Relaxed structures: GaSe on InSe

In the stack, the two sheets are strained by up to about 3% to share a cell.

The stack (Ga26In24Se50), relaxed in r2SCAN+rVV10:
100
Lattice="13.7116 0 0 6.8558 11.8746 0 0 0 27.6268" pbc="T T F"
Se 2.286 -0.001 6.976
Se 9.141 0 6.976
Se 5.714 1.979 6.976
Se 12.569 1.98 6.977
Se 2.286 3.958 6.976
Se 9.141 3.959 6.977
Se 5.713 5.937 6.977
Se 12.569 5.938 6.976
Se 9.141 7.916 6.976
Se 15.997 7.916 6.976
Se 5.712 9.895 6.976
Se 12.569 9.895 6.975
In 0 0 8.278
In 3.429 1.978 8.28
In 10.283 1.979 8.279
In 6.856 3.958 8.28
In 13.713 3.96 8.279
In 3.427 5.938 8.281
In 10.285 5.939 8.281
In 6.856 7.916 8.28
In 13.712 7.918 8.282
In 10.285 9.894 8.281
In 17.137 9.896 8.28
In 13.711 11.873 8.281
In 6.854 -0.001 11.06
In 3.431 1.978 11.057
In 10.279 1.982 11.055
In 6.855 3.959 11.062
In 13.715 3.963 11.055
In 3.43 5.939 11.061
In 10.284 5.938 11.06
In 6.855 7.914 11.06
In 13.713 7.918 11.06
In 10.286 9.891 11.058
In 17.135 9.895 11.057
In 6.855 11.872 11.053
Se 12.572 1.984 12.343
Se 9.137 0.007 12.362
Se 5.715 1.975 12.369
Se 2.292 3.953 12.358
Se 9.144 3.965 12.366
Se 5.712 5.936 12.373
Se 12.577 5.941 12.364
Se 9.138 7.915 12.369
Se 15.996 7.917 12.37
Se 12.568 9.893 12.371
Se 19.415 9.897 12.356
Se 9.139 11.865 12.352
Se 2.419 0.787 15.901
Se 12.436 1.686 15.91
Se 8.749 2.599 15.883
Se 5.055 3.525 15.885
Se 15.065 4.437 15.897
Se 11.376 5.343 15.886
Se 7.697 6.259 15.878
Se 17.716 7.174 15.881
Se 14.017 8.087 15.874
Se 10.331 9.004 15.881
Se 6.648 9.913 15.893
Se 16.665 10.82 15.886
Se 12.969 11.741 15.88
Ga 0.307 0.165 17.036
Ga 10.326 1.078 17.03
Ga 6.646 1.992 17.026
Ga 2.943 2.911 17.033
Ga 12.959 3.826 17.033
Ga 9.276 4.735 17.028
Ga 5.588 5.659 17.026
Ga 15.601 6.576 17.027
Ga 11.912 7.479 17.026
Ga 8.224 8.39 17.029
Ga 18.24 9.306 17.027
Ga 14.551 10.217 17.023
Ga 10.861 11.125 17.029
Ga 0.306 0.168 19.466
Ga 10.329 1.08 19.463
Ga 6.644 1.996 19.464
Ga 2.945 2.91 19.467
Ga 12.962 3.822 19.465
Ga 9.275 4.736 19.464
Ga 5.586 5.654 19.464
Ga 15.604 6.57 19.465
Ga 11.912 7.477 19.465
Ga 8.221 8.391 19.464
Ga 18.241 9.307 19.462
Ga 14.553 10.218 19.462
Ga 10.857 11.129 19.466
Se 2.418 0.777 20.605
Se 12.437 1.691 20.606
Se 8.751 2.607 20.608
Se 5.058 3.519 20.604
Se 15.075 4.435 20.604
Se 11.384 5.347 20.606
Se 7.694 6.26 20.606
Se 17.713 7.176 20.605
Se 14.02 8.088 20.606
Se 10.33 9 20.606
Se 6.64 9.911 20.607
Se 16.66 10.827 20.607
Se 12.969 11.739 20.604
